Relaxed point defects in BaCsSiTe3 (C2/m)

Each is one defect in a periodic cell, named by the atoms that it adds and removes. Nearby atoms may have rearranged, and its site needn't be the most stable one. Unless it was free, the lattice is the bulk crystal's, which may come from another functional.

Cs in place of one Si atom (Ba8Cs9Si7Te24, charge -3), loosely relaxed in r2SCAN:
48
Lattice="-7.0778 -6.9988 9.5418 -7.0778 6.9988 9.5418 -9.4829 -6.9988 -9.5607" pbc="T T T"
Cs -11.121 -4.546 -5.103
Te -10.024 -6.999 -2.176
Te -13.639 -9.062 -2.103
Te -13.64 -4.938 -2.104
Te -9.608 -2.059 -2.06
Si -12.431 -6.999 -1.312
Ba -8.339 -4.629 -0.102
Ba -12.616 -2.279 0.017
Ba -4.129 -2.255 -0.044
Si -12.371 -6.999 1.059
Si -8.368 -0.002 1.181
Te -2.514 -0.001 1.739
Te -14.767 -6.999 1.801
Te -11.129 -9.027 1.906
Te -11.131 -4.971 1.911
Te -7.149 -2.08 1.959
Te -15.227 -11.568 2.128
Te -15.23 -2.429 2.12
Te -10.739 -0.001 2.086
Cs -18.202 -2.453 4.438
Cs -14.141 0.003 4.581
Cs -13.875 -9.286 4.669
Cs -13.877 -4.705 4.666
Cs -9.718 -2.659 4.779
Cs -9.719 2.661 4.779
Cs -5.644 -4.634 4.89
Te -12.525 -2.052 7.432
Te -12.526 2.054 7.432
Te -21.204 -7 7.536
Te -16.683 -4.931 7.481
Te -8.434 -4.92 7.488
Te -8.901 0.001 7.47
Te -8.436 4.927 7.486
Te -13.103 -6.995 7.586
Si -15.51 -6.995 8.343
Si -11.282 0.001 8.265
Si -7.382 -6.998 8.973
Ba -15.413 -2.369 9.44
Ba -11.204 -4.74 9.501
Ba -7.098 -2.448 9.522
Ba -7.1 2.451 9.521
Ba -19.693 -4.723 9.561
Si -11.314 0.001 10.635
Te -14.226 -4.924 11.503
Te -10.102 -2.038 11.458
Te -13.707 0 11.454
Te -10.106 2.042 11.455
Cs -12.724 -2.37 14.432

Cs in place of one Si atom (Ba8Cs9Si7Te24, charge +4, atomic moments summing to 0.5 μB), loosely relaxed in r2SCAN:
48
Lattice="-7.0778 -6.9988 9.5418 -7.0778 6.9988 9.5418 -9.4829 -6.9988 -9.5607" pbc="T T T"
Cs -10.962 -4.315 -4.914
Te -13.694 -9.108 -2.297
Te -10.084 -7.025 -2.241
Te -13.674 -4.937 -2.219
Te -9.784 -1.857 -2.009
Si -12.509 -7.042 -1.519
Ba -8.292 -4.591 -0.274
Ba -12.343 -2.732 0.198
Ba -4.254 -2.352 0.348
Si -12.535 -6.995 0.854
Si -8.487 0.052 1.285
Te -1.707 -0.054 1.467
Te -12.037 -9.361 1.804
Te -14.381 -10.876 1.874
Te -10.795 -5.599 1.934
Te -14.831 -6.522 1.957
Te -7.345 -2.08 2.011
Te -10.938 0.059 1.975
Te -15.006 -3.791 2.261
Cs -14.048 -0.084 4.473
Cs -17.988 -2.707 4.612
Cs -9.939 2.658 4.634
Cs -5.824 -4.557 4.782
Cs -9.78 -2.414 4.793
Cs -13.972 -9.062 5.112
Cs -12.921 -4.924 5.125
Te -9.103 5.26 7.237
Te -8.905 0.138 7.349
Te -16.303 -4.832 7.381
Te -12.447 2.172 7.45
Te -8.45 -4.758 7.616
Te -12.553 -2 7.571
Te -13.01 -7.104 8.004
Si -11.261 0.077 8.224
Te -22.003 -7.615 8.379
Si -15.493 -6.946 8.475
Si -7.908 -7.005 8.623
Ba -19.498 -5.112 8.848
Ba -7.256 2.833 8.926
Ba -7.083 -2.047 9.331
Ba -15.499 -2.23 9.566
Ba -11.274 -4.637 9.759
Si -11.285 0.071 10.571
Te -13.632 0.146 11.427
Te -9.951 -1.857 11.516
Te -9.801 1.906 11.467
Te -14.325 -4.887 11.607
Cs -12.849 -2.301 14.326

Cs in place of one Si atom (Ba8Cs9Si7Te24, charge +2, atomic moments summing to 0.6 μB), relaxed in r2SCAN:
48
Lattice="-7.0778 -6.9988 9.5418 -7.0778 6.9988 9.5418 -9.4829 -6.9988 -9.5607" pbc="T T T"
Cs -10.9 -4.299 -4.969
Te -13.653 -4.906 -2.262
Te -13.738 -9.018 -2.184
Te -10.058 -7.017 -2.235
Te -9.701 -1.922 -2.035
Si -12.473 -6.971 -1.453
Ba -8.247 -4.6 -0.239
Ba -12.4 -2.592 0.063
Ba -4.243 -2.377 0.202
Si -12.375 -6.905 0.92
Si -8.458 0.018 1.266
Te -1.669 -0.156 1.362
Te -11.774 -9.196 1.791
Te -14.739 -6.465 1.931
Te -10.867 -5.199 1.923
Te -7.25 -2.071 2.021
Te -10.906 0.015 1.993
Te -14.848 -11.177 2.11
Te -15.031 -3.719 2.165
Cs -14.057 -0.127 4.517
Cs -18.023 -2.763 4.63
Cs -9.948 2.629 4.595
Cs -5.675 -4.591 4.793
Cs -9.758 -2.512 4.764
Cs -13.868 -9.133 5.038
Cs -13.166 -4.821 5.139
Te -8.888 0.037 7.366
Te -12.433 2.075 7.435
Te -16.518 -4.846 7.503
Te -8.414 -4.731 7.591
Te -12.531 -2.06 7.612
Te -13.056 -7.072 7.919
Te -21.963 -7.514 8.233
Si -11.234 0.008 8.29
Si -7.88 -7.008 8.522
Si -15.511 -6.946 8.451
Ba -7.31 2.79 8.885
Ba -19.685 -4.901 9.155
Ba -7.126 -2.094 9.534
Ba -15.535 -2.248 9.622
Ba -11.249 -4.694 9.713
Si -11.206 0.043 10.649
Te -13.603 0.142 11.433
Te -9.822 1.996 11.412
Te -10.044 -2.013 11.54
Te -14.288 -4.921 11.582
Cs -12.84 -2.369 14.262
Te -16.134 -1.743 16.661

Cs in place of one Si atom (Ba8Cs9Si7Te24, charge -2, atomic moments summing to 0.5 μB), relaxed in r2SCAN:
48
Lattice="-7.0778 -6.9988 9.5418 -7.0778 6.9988 9.5418 -9.4829 -6.9988 -9.5607" pbc="T T T"
Cs -11.08 -4.55 -5.102
Te -10.019 -6.999 -2.191
Te -13.635 -9.064 -2.106
Te -13.634 -4.934 -2.106
Te -9.641 -2.048 -2.045
Si -12.42 -6.999 -1.315
Ba -8.341 -4.635 -0.105
Ba -4.172 -2.297 -0.035
Ba -12.618 -2.313 0.072
Si -12.366 -6.999 1.058
Si -8.364 -0.001 1.192
Te -2.176 0.001 1.445
Te -14.763 -6.999 1.794
Te -11.116 -9.019 1.914
Te -11.117 -4.983 1.92
Te -7.127 -2.07 1.975
Te -10.743 -0.001 2.077
Te -15.204 -11.521 2.174
Te -15.2 -2.477 2.174
Cs -18.158 -2.445 4.439
Cs -14.049 0.002 4.565
Cs -13.86 -9.255 4.694
Cs -13.861 -4.74 4.694
Cs -9.746 -2.621 4.744
Cs -9.748 2.622 4.743
Cs -5.624 -4.618 4.878
Te -8.497 -4.918 7.424
Te -8.501 4.919 7.422
Te -16.718 -4.946 7.497
Te -12.501 -2.06 7.454
Te -8.889 0 7.479
Te -12.503 2.065 7.455
Te -13.108 -6.998 7.637
Te -21.518 -7 7.756
Si -11.268 0.003 8.282
Si -15.527 -6.997 8.359
Si -7.567 -6.999 8.72
Ba -15.416 -2.361 9.435
Ba -11.249 -4.7 9.508
Ba -7.083 -2.443 9.542
Ba -7.083 2.446 9.542
Ba -19.696 -4.689 9.614
Si -11.314 0.002 10.65
Te -14.206 -4.93 11.515
Te -10.093 -2.038 11.475
Te -13.703 0.004 11.471
Te -10.09 2.042 11.473
Cs -12.706 -2.382 14.419

Cs in place of one Te atom (Ba8Cs9Si8Te23, charge +1), loosely relaxed in r2SCAN:
48
Lattice="-7.0778 -6.9988 9.5418 -7.0778 6.9988 9.5418 -9.4829 -6.9988 -9.5607" pbc="T T T"
Cs -10.977 -4.299 -4.857
Te -13.6 -9.063 -2.092
Te -10.002 -6.996 -2.142
Te -13.606 -4.937 -2.1
Te -9.432 -2.053 -2.133
Si -12.387 -6.997 -1.291
Ba -12.276 -2.362 -0.174
Ba -16.494 -9.318 -0.067
Ba -16.495 -4.673 -0.068
Ba -8.191 -4.64 -0.099
Ba -4.107 -2.271 0.029
Si -12.323 -6.997 1.075
Si -16.41 0.002 1.144
Si -8.63 0 1.198
Te -15.161 -11.918 1.933
Te -11.094 -9.049 1.897
Te -14.709 -6.995 1.896
Te -11.09 -4.946 1.892
Te -15.157 -2.075 1.926
Te -7.122 -2.032 1.884
Te -2.217 0.001 2.027
Cs -5.589 -4.458 4.644
Cs -13.771 -9.349 4.713
Cs -13.769 -4.645 4.716
Cs -18.055 -2.697 4.683
Cs -9.521 -2.675 4.719
Cs -9.519 2.675 4.722
Cs -14.213 0.002 4.93
Te -16.507 -4.943 7.406
Te -8.722 0.001 7.422
Te -21.155 -6.999 7.453
Te -12.277 -2.111 7.46
Te -12.274 2.114 7.464
Te -12.911 -6.994 7.551
Te -8.224 -4.957 7.557
Te -8.222 4.964 7.552
Si -11.098 0 8.257
Si -15.323 -6.998 8.399
Ba -19.35 -4.643 9.38
Ba -15.27 -2.355 9.441
Ba -11.184 -4.726 9.573
Si -11.143 0.002 10.623
Te -14.204 -4.962 11.42
Te -13.53 0 11.419
Te -9.927 -2.041 11.453
Te -9.924 2.045 11.453
Cs -12.671 -2.537 14.185
Si -14.048 0.003 17.88

Cs in place of one Te atom (Ba8Cs9Si8Te23, charge +3), loosely relaxed in r2SCAN:
48
Lattice="-7.0778 -6.9988 9.5418 -7.0778 6.9988 9.5418 -9.4829 -6.9988 -9.5607" pbc="T T T"
Si -9.407 -7 -8.36
Cs -11.115 -4.392 -4.89
Te -13.722 -9.003 -2.116
Te -10.063 -7 -2.12
Te -13.707 -4.981 -2.111
Te -9.614 -2.097 -2.079
Si -12.453 -6.997 -1.26
Ba -8.245 -4.702 -0.079
Ba -12.521 -2.499 -0.133
Ba -16.556 -9.266 -0.021
Ba -3.997 -2.381 0.004
Si -7.339 0 0.651
Si -12.353 -6.997 1.111
Te -11.13 -9.055 1.945
Te -11.125 -4.941 1.942
Te -6.973 -2.077 1.915
Te -15.28 -11.908 1.993
Te -14.726 -6.993 1.952
Te -15.284 -2.096 1.989
Te -2.321 -0.002 1.974
Cs -13.851 -9.385 4.738
Cs -13.847 -4.611 4.739
Cs -5.525 -4.561 4.74
Cs -18.196 -2.61 4.654
Cs -9.533 -2.76 4.827
Cs -9.531 2.753 4.825
Cs -14.272 -0.004 4.934
Te -8.806 -0.002 7.426
Te -21.136 -7.002 7.537
Te -16.689 -4.898 7.466
Te -12.351 -2.113 7.479
Te -12.353 2.112 7.477
Te -8.177 -4.955 7.582
Te -8.183 4.96 7.576
Te -13.054 -6.996 7.8
Si -15.655 -6.998 8.241
Si -11.169 0 8.278
Ba -19.607 -4.489 9.396
Ba -15.322 -2.294 9.47
Ba -7.074 2.268 9.531
Ba -11.071 -4.619 9.55
Si -11.207 0 10.646
Te -14.047 -4.924 11.46
Te -9.964 -2.014 11.496
Te -13.592 0.005 11.472
Te -9.962 2.013 11.492
Cs -12.607 -2.435 14.283
Si -14.038 0 17.927

Cs in place of one Te atom (Ba8Cs9Si8Te23, charge +2, atomic moments summing to 0.4 μB), loosely relaxed in r2SCAN:
48
Lattice="-7.0778 -6.9988 9.5418 -7.0778 6.9988 9.5418 -9.4829 -6.9988 -9.5607" pbc="T T T"
Si -9.345 -6.997 -8.394
Cs -10.998 -4.322 -4.879
Te -13.654 -9.026 -2.134
Te -10.015 -6.996 -2.144
Te -13.658 -4.97 -2.138
Te -9.433 -2.05 -2.062
Si -12.406 -6.997 -1.302
Ba -12.386 -2.444 -0.222
Ba -16.521 -9.293 -0.062
Ba -16.521 -4.697 -0.061
Ba -8.202 -4.677 -0.084
Ba -4.065 -2.289 -0.011
Si -12.332 -6.997 1.066
Si -8.117 0.001 1.1
Te -15.187 -11.909 1.927
Te -11.106 -9.053 1.889
Te -14.712 -6.994 1.891
Te -11.105 -4.938 1.883
Te -15.183 -2.083 1.922
Te -7.035 -2.08 1.977
Te -2.238 -0.003 2.005
Cs -13.81 -9.383 4.681
Cs -13.807 -4.612 4.681
Cs -5.553 -4.514 4.696
Cs -18.077 -2.674 4.661
Cs -9.548 -2.757 4.797
Cs -9.546 2.763 4.799
Cs -14.227 0 4.924
Te -8.755 0.002 7.417
Te -21.148 -6.998 7.471
Te -12.878 -6.998 7.473
Te -16.517 -4.951 7.479
Te -12.316 -2.109 7.474
Te -12.316 2.11 7.476
Te -8.202 -4.957 7.561
Te -8.203 4.966 7.559
Si -15.275 -6.998 8.283
Si -11.125 0 8.264
Ba -19.463 -4.555 9.329
Ba -11.142 -4.71 9.532
Ba -15.28 -2.322 9.455
Si -11.166 0 10.629
Te -13.549 0.004 11.448
Te -14.112 -4.919 11.519
Te -9.945 -2.042 11.45
Te -9.945 2.042 11.453
Cs -12.634 -2.481 14.24
Si -14.041 0.004 17.892

Ba in place of one Cs atom (Ba9Cs7Si8Te24, charge +1), loosely relaxed in r2SCAN:
48
Lattice="-7.0778 -6.9988 9.5418 -7.0778 6.9988 9.5418 -9.4829 -6.9988 -9.5607" pbc="T T T"
Si -9.513 -6.967 -8.257
Ba -10.947 -4.588 -4.795
Te -10.011 -6.965 -2.257
Te -13.574 -4.902 -2.237
Te -9.531 -2.145 -2.151
Te -13.641 -9.033 -2.04
Si -12.386 -6.968 -1.327
Ba -8.248 -4.706 -0.071
Ba -12.428 -2.302 -0.076
Ba -16.551 -9.296 0.038
Ba -4.154 -2.335 0.115
Si -12.341 -6.93 1.054
Si -8.338 -0.046 1.125
Te -11.109 -8.972 1.886
Te -14.719 -6.928 1.903
Te -11.15 -4.885 1.905
Te -7.116 -2.087 1.977
Te -15.342 -2.037 1.997
Te -10.714 -0.034 1.984
Te -15.407 -11.896 2.194
Te -2.409 0.042 2.223
Cs -13.719 -9.451 4.732
Cs -18.031 -2.748 4.75
Cs -13.851 -4.459 4.759
Cs -5.64 -4.458 4.761
Cs -9.748 -2.556 4.758
Cs -9.744 2.504 4.757
Te -16.662 -5.02 7.502
Te -12.381 -2.082 7.539
Te -8.778 -0.034 7.529
Te -12.997 -7.033 7.552
Te -21.337 -6.935 7.599
Te -8.333 -4.881 7.614
Te -12.357 2.038 7.599
Te -8.387 5.023 7.632
Si -15.411 -7.064 8.293
Si -11.154 -0.043 8.39
Si -7.154 -6.932 8.465
Ba -15.343 -2.333 9.403
Ba -7.034 2.356 9.458
Ba -11.245 -4.705 9.584
Ba -19.538 -4.64 9.599
Si -11.165 -0.065 10.764
Te -14.215 -4.963 11.461
Te -13.578 -0.029 11.512
Te -9.91 1.978 11.55
Te -9.971 -2.149 11.661
Cs -12.856 -2.45 14.325

Ba in place of one Si atom (Ba9Cs8Si7Te24, charge +2), relaxed in r2SCAN:
48
Lattice="-7.0778 -6.9988 9.5418 -7.0778 6.9988 9.5418 -9.4829 -6.9988 -9.5607" pbc="T T T"
Te -10.38 -7.619 -8.265
Cs -11.077 -4.076 -4.846
Te -10.079 -6.941 -2.267
Te -13.744 -4.937 -2.125
Te -13.687 -9.096 -2.005
Te -9.469 -2.088 -2.049
Si -12.502 -6.972 -1.327
Ba -4.129 -2.252 -0.177
Ba -12.436 -2.326 -0.139
Ba -8.339 -4.651 0.014
Ba -16.502 -9.486 0.149
Si -12.402 -6.921 1.047
Si -8.328 -0.033 1.204
Te -14.805 -6.919 1.813
Te -11.101 -8.885 1.924
Te -11.287 -4.834 1.929
Te -6.971 -2.029 1.957
Te -10.728 -0.139 2.048
Te -15.365 -2.193 2.203
Te -15.084 -11.564 2.517
Cs -9.797 2.471 4.631
Cs -13.663 -9.03 4.73
Cs -13.999 -4.721 4.744
Cs -9.631 -2.683 4.739
Cs -5.827 -4.627 4.798
Cs -18.318 -2.874 4.767
Ba -14.404 0.204 4.865
Te -12.621 -1.925 7.22
Te -8.421 4.775 7.181
Te -12.543 2.097 7.376
Te -16.801 -5.027 7.538
Te -8.894 -0.094 7.489
Te -13.049 -6.827 7.695
Te -21.538 -7.004 7.752
Te -8.603 -5.141 7.801
Si -11.285 0.037 8.216
Si -15.479 -6.993 8.39
Ba -15.531 -2.343 9.367
Ba -11.516 -4.336 9.46
Ba -7.19 2.322 9.477
Ba -19.634 -4.643 9.793
Si -11.371 0.02 10.589
Te -13.731 -0.104 11.43
Te -10.213 2.114 11.375
Te -14.26 -4.9 11.489
Te -10.043 -1.94 11.452
Cs -12.707 -2.544 14.223
Si -14.466 -0.267 17.879

Ba in place of one Si atom (Ba9Cs8Si7Te24, charge -2), loosely relaxed in r2SCAN:
48
Lattice="-7.0778 -6.9988 9.5418 -7.0778 6.9988 9.5418 -9.4829 -6.9988 -9.5607" pbc="T T T"
Ba -9.569 -7.019 -7.756
Cs -10.967 -4.268 -4.796
Te -10.005 -7.001 -2.179
Te -13.625 -9.047 -2.083
Te -13.623 -4.945 -2.083
Te -9.517 -2.043 -2.039
Si -12.379 -6.997 -1.291
Ba -16.519 -4.67 -0.071
Ba -8.263 -4.682 -0.114
Ba -12.489 -2.329 -0.015
Ba -4.101 -2.28 0.12
Si -12.341 -6.999 1.076
Si -8.363 0.002 1.193
Te -11.067 -9.018 1.901
Te -14.714 -7.008 1.877
Te -11.064 -4.977 1.89
Te -7.198 -2.098 1.965
Te -10.753 0.011 2.002
Te -15.009 -11.269 2.218
Te -14.997 -2.756 2.234
Te -3.295 0 2.55
Cs -5.643 -4.393 4.715
Cs -9.86 -2.525 4.698
Cs -9.834 2.553 4.719
Cs -18.042 -2.736 4.75
Cs -13.639 -9.267 4.868
Cs -13.619 -4.758 4.87
Te -21.182 -6.985 7.291
Te -8.405 -4.882 7.338
Te -8.381 4.91 7.399
Te -16.58 -4.954 7.506
Te -12.419 -2.073 7.544
Te -8.829 0.003 7.46
Te -12.418 2.074 7.543
Te -12.978 -7.01 7.684
Si -11.201 0.001 8.316
Si -15.405 -7.002 8.38
Ba -15.337 -2.315 9.432
Ba -19.564 -4.66 9.526
Ba -7.045 -2.344 9.481
Ba -11.17 -4.727 9.645
Si -11.195 -0.002 10.679
Te -14.269 -4.9 11.508
Te -9.962 -2.032 11.516
Te -13.586 0.005 11.5
Te -9.952 2.021 11.518
Cs -12.728 -2.588 14.272
Si -14.164 0.039 17.753

Ba in place of one Si atom (Ba9Cs8Si7Te24, charge +3, atomic moments summing to 0.6 μB), relaxed in r2SCAN:
48
Lattice="-7.0778 -6.9988 9.5418 -7.0778 6.9988 9.5418 -9.4829 -6.9988 -9.5607" pbc="T T T"
Te -10.007 -7.229 -8.222
Cs -11.175 -4.02 -4.776
Te -10.082 -6.946 -2.272
Te -13.758 -4.951 -2.093
Te -13.686 -9.096 -2.038
Te -9.487 -2.094 -2.028
Si -12.505 -6.988 -1.323
Ba -4.26 -2.31 -0.183
Ba -12.426 -2.335 -0.115
Ba -8.367 -4.67 0.025
Si -12.405 -6.964 1.055
Si -8.355 -0.017 1.209
Te -14.803 -6.996 1.853
Te -11.298 -4.881 1.939
Te -11.16 -8.958 1.951
Te -7.028 -2.028 1.967
Te -10.757 -0.085 2.065
Te -15.337 -2.184 2.209
Te -15.241 -11.686 2.404
Cs -13.987 -4.745 4.743
Cs -5.821 -4.56 4.741
Cs -9.666 -2.688 4.72
Cs -9.733 2.547 4.672
Cs -13.767 -9.127 4.765
Cs -18.315 -2.895 4.752
Ba -14.392 0.109 4.956
Te -12.623 -1.971 7.255
Te -12.584 2.061 7.345
Te -8.921 -0.066 7.447
Te -8.367 4.812 7.448
Te -16.777 -5.017 7.517
Te -21.404 -6.976 7.617
Te -13.07 -6.868 7.654
Te -8.516 -5.082 7.784
Si -11.303 0.017 8.211
Si -15.492 -6.994 8.392
Ba -15.528 -2.349 9.403
Ba -11.5 -4.415 9.468
Ba -7.174 2.218 9.504
Ba -7.095 -2.35 9.555
Ba -19.579 -4.649 9.674
Si -11.38 0.015 10.582
Te -10.058 -1.953 11.427
Te -13.73 -0.093 11.438
Te -10.212 2.109 11.358
Te -14.253 -4.908 11.495
Cs -12.781 -2.538 14.233
Si -14.3 -0.152 17.849

Ba in place of one Si atom (Ba9Cs8Si7Te24, charge +1, atomic moments summing to 0.5 μB), relaxed in r2SCAN:
48
Lattice="-7.0778 -6.9988 9.5418 -7.0778 6.9988 9.5418 -9.4829 -6.9988 -9.5607" pbc="T T T"
Cs -11.068 -4.155 -4.857
Te -10.031 -6.968 -2.264
Te -13.686 -4.916 -2.098
Te -13.666 -9.079 -2.037
Te -9.595 -2.05 -2.009
Si -12.453 -6.976 -1.335
Ba -4.175 -2.318 -0.16
Ba -8.327 -4.646 -0.055
Ba -16.501 -9.408 0.137
Ba -12.513 -2.372 0.059
Si -12.365 -6.95 1.038
Te -1.407 -0.481 1.2
Si -8.341 -0.018 1.22
Te -14.781 -6.841 1.762
Te -11.15 -8.984 1.887
Te -11.141 -4.944 1.959
Te -7.022 -2.045 1.962
Te -10.749 -0.086 2.078
Te -15.276 -2.198 2.329
Te -15.13 -11.589 2.466
Cs -9.774 2.504 4.628
Cs -13.752 -9.031 4.7
Cs -13.895 -4.723 4.739
Cs -18.247 -2.787 4.697
Cs -9.61 -2.617 4.743
Cs -5.685 -4.663 4.831
Ba -14.29 0.126 4.752
Te -8.582 4.916 7.095
Te -12.523 -2.024 7.318
Te -12.542 2.01 7.32
Te -16.794 -4.985 7.543
Te -8.85 -0.008 7.521
Te -8.477 -4.935 7.551
Te -13.103 -6.897 7.694
Te -21.68 -7.125 7.884
Si -11.25 -0.001 8.234
Si -7.599 -7.153 8.368
Si -15.53 -6.984 8.402
Ba -15.465 -2.357 9.408
Ba -11.3 -4.622 9.517
Ba -7.159 2.565 9.49
Ba -19.696 -4.694 9.722
Si -11.344 -0.001 10.602
Te -10.084 -2.019 11.442
Te -13.711 -0.048 11.441
Te -10.141 2.065 11.392
Te -14.204 -4.922 11.498
Cs -12.725 -2.51 14.274

Ba in place of one Si atom (Ba9Cs8Si7Te24, charge -1, atomic moments summing to 0.4 μB), loosely relaxed in r2SCAN:
48
Lattice="-7.0778 -6.9988 9.5418 -7.0778 6.9988 9.5418 -9.4829 -6.9988 -9.5607" pbc="T T T"
Ba -9.633 -7.015 -8.3
Cs -10.912 -4.378 -4.8
Te -13.624 -9.042 -2.051
Te -10.011 -7 -2.13
Te -13.625 -4.951 -2.044
Te -9.551 -2.047 -2.036
Si -12.38 -6.998 -1.243
Ba -8.261 -4.693 -0.11
Ba -16.48 -9.287 0.028
Ba -16.473 -4.715 0.034
Ba -12.452 -2.387 0.043
Ba -4.203 -2.29 0.186
Si -12.316 -6.997 1.125
Si -8.41 0.004 1.182
Te -11.04 -9.013 1.949
Te -11.043 -4.978 1.945
Te -14.682 -7.001 1.965
Te -7.248 -2.089 1.977
Te -10.793 0.012 2.006
Te -15.039 -11.404 2.209
Te -15.026 -2.609 2.226
Te -3.207 -0.008 2.512
Cs -5.599 -4.267 4.664
Cs -17.991 -2.627 4.747
Cs -9.888 -2.484 4.709
Cs -9.866 2.505 4.72
Cs -13.692 -9.334 4.876
Cs -13.677 -4.688 4.881
Te -21.177 -6.989 7.244
Te -8.384 -4.871 7.403
Te -8.371 4.895 7.439
Te -16.624 -4.951 7.511
Te -8.79 -0.001 7.504
Te -12.379 -2.076 7.574
Te -12.382 2.071 7.572
Te -13.008 -7.009 7.685
Si -15.44 -7.001 8.37
Si -11.166 -0.001 8.357
Ba -15.334 -2.304 9.435
Ba -19.525 -4.6 9.578
Ba -11.275 -4.719 9.722
Si -11.172 -0.001 10.719
Te -14.317 -4.907 11.521
Te -13.566 0.007 11.533
Te -9.933 2.035 11.549
Te -9.942 -2.041 11.552
Cs -12.685 -2.716 14.213
Si -14.155 0.021 17.201

Ba in place of one Te atom (Ba9Cs8Si8Te23, charge +2), relaxed in r2SCAN:
48
Lattice="-7.0778 -6.9988 9.5418 -7.0778 6.9988 9.5418 -9.4829 -6.9988 -9.5607" pbc="T T T"
Si -9.374 -6.998 -8.278
Cs -11.144 -4.194 -4.857
Te -9.974 -6.996 -2.204
Te -9.495 -2.037 -2.106
Te -13.606 -9.077 -2.021
Te -13.61 -4.924 -2.027
Si -12.392 -6.998 -1.284
Ba -8.22 -4.601 -0.093
Ba -12.277 -2.363 -0.075
Ba -16.512 -9.313 -0.005
Ba -16.513 -4.691 -0.002
Ba -4.124 -2.259 -0.037
Si -12.272 -6.998 1.086
Si -8.64 0.004 1.239
Te -11.066 -9.043 1.934
Te -14.673 -7.001 1.868
Te -11.066 -4.954 1.934
Te -7.09 -2.009 1.867
Te -2.273 0.002 2.077
Te -15.153 -11.986 2.194
Te -15.154 -2.012 2.19
Cs -13.799 -9.262 4.726
Cs -13.795 -4.738 4.723
Cs -5.626 -4.51 4.663
Cs -18.223 -2.805 4.685
Cs -9.484 -2.64 4.708
Cs -9.48 2.641 4.711
Ba -14.416 -0.001 5.089
Te -12.411 -2.036 7.256
Te -12.412 2.039 7.259
Te -16.569 -4.958 7.43
Te -8.757 0.001 7.445
Te -12.971 -7 7.545
Te -21.128 -6.994 7.566
Te -8.182 -4.963 7.635
Te -8.172 4.957 7.639
Si -11.161 0.001 8.18
Si -15.372 -6.996 8.431
Ba -15.298 -2.393 9.444
Ba -11.205 -4.737 9.508
Ba -19.345 -4.642 9.473
Si -11.25 0 10.555
Te -14.169 -4.981 11.409
Te -10.024 -2.04 11.369
Te -13.612 0 11.39
Te -10.026 2.041 11.368
Cs -12.704 -2.485 14.204
Si -14.016 0.001 17.984

Ba in place of one Te atom (Ba9Cs8Si8Te23, charge +4), relaxed in r2SCAN:
48
Lattice="-7.0778 -6.9988 9.5418 -7.0778 6.9988 9.5418 -9.4829 -6.9988 -9.5607" pbc="T T T"
Si -9.396 -6.999 -8.271
Cs -11.25 -4.301 -4.917
Te -10.015 -7.001 -2.2
Te -13.707 -9.014 -2.071
Te -13.699 -4.975 -2.071
Te -9.638 -2.093 -2.089
Si -12.437 -6.997 -1.277
Ba -8.248 -4.666 -0.094
Ba -12.499 -2.507 -0.07
Ba -3.995 -2.364 -0.087
Ba -16.551 -9.251 0.035
Ba -16.549 -4.743 0.029
Si -7.342 0.002 0.643
Si -12.282 -6.996 1.097
Te -14.664 -6.996 1.92
Te -6.918 -2.072 1.89
Te -11.068 -9.039 1.957
Te -11.069 -4.953 1.957
Te -2.324 -0.001 1.987
Te -15.236 -11.968 2.234
Te -15.236 -2.032 2.228
Cs -18.33 -2.699 4.625
Cs -13.827 -9.273 4.742
Cs -13.825 -4.726 4.744
Cs -5.524 -4.62 4.744
Cs -9.438 -2.765 4.817
Cs -9.435 2.764 4.817
Ba -14.447 -0.002 5.088
Te -12.46 -2.037 7.254
Te -12.458 2.036 7.255
Te -8.823 -0.003 7.436
Te -16.719 -4.903 7.459
Te -21.071 -6.996 7.606
Te -8.085 -4.946 7.65
Te -8.093 4.952 7.646
Te -13.085 -6.999 7.769
Si -15.677 -6.998 8.241
Si -11.212 -0.002 8.191
Ba -15.325 -2.33 9.449
Ba -11.072 -4.64 9.452
Ba -19.581 -4.483 9.474
Si -11.298 -0.003 10.565
Te -13.994 -4.923 11.432
Te -10.055 -2.02 11.396
Te -13.657 0.002 11.431
Te -10.048 2.01 11.393
Cs -12.606 -2.376 14.289
Si -13.963 0 18.005

Ba in place of one Te atom (Ba9Cs8Si8Te23, charge +3, atomic moments summing to 0.4 μB), relaxed in r2SCAN:
48
Lattice="-7.0778 -6.9988 9.5418 -7.0778 6.9988 9.5418 -9.4829 -6.9988 -9.5607" pbc="T T T"
Si -9.384 -6.999 -8.278
Cs -11.164 -4.221 -4.879
Te -9.99 -6.999 -2.197
Te -13.663 -9.041 -2.075
Te -13.663 -4.957 -2.075
Te -9.496 -2.04 -2.048
Si -12.417 -6.999 -1.299
Ba -8.23 -4.638 -0.076
Ba -12.391 -2.448 -0.123
Ba -4.087 -2.279 -0.078
Ba -16.544 -9.284 0.003
Ba -16.544 -4.714 0.001
Si -12.288 -6.998 1.072
Si -8.122 -0.001 1.131
Te -11.083 -9.043 1.926
Te -14.68 -6.999 1.865
Te -11.081 -4.952 1.924
Te -6.995 -2.074 1.969
Te -2.291 -0.001 2.048
Te -15.182 -11.983 2.193
Te -15.182 -2.016 2.193
Cs -13.841 -9.288 4.695
Cs -13.839 -4.707 4.693
Cs -5.571 -4.569 4.718
Cs -18.241 -2.778 4.664
Cs -9.488 -2.771 4.801
Cs -9.487 2.77 4.801
Ba -14.432 0 5.08
Te -12.451 -2.04 7.268
Te -12.448 2.043 7.268
Te -8.81 -0.002 7.423
Te -12.94 -6.997 7.48
Te -16.574 -4.953 7.501
Te -21.115 -6.997 7.574
Te -8.147 -4.957 7.647
Te -8.146 4.958 7.644
Si -11.2 0 8.187
Si -15.333 -6.997 8.313
Ba -19.467 -4.55 9.424
Ba -11.166 -4.719 9.467
Ba -15.308 -2.358 9.47
Si -11.279 0 10.561
Te -10.056 -2.042 11.367
Te -13.635 0.002 11.425
Te -10.054 2.041 11.365
Te -14.075 -4.927 11.512
Cs -12.651 -2.426 14.26
Si -14.002 0.001 17.993
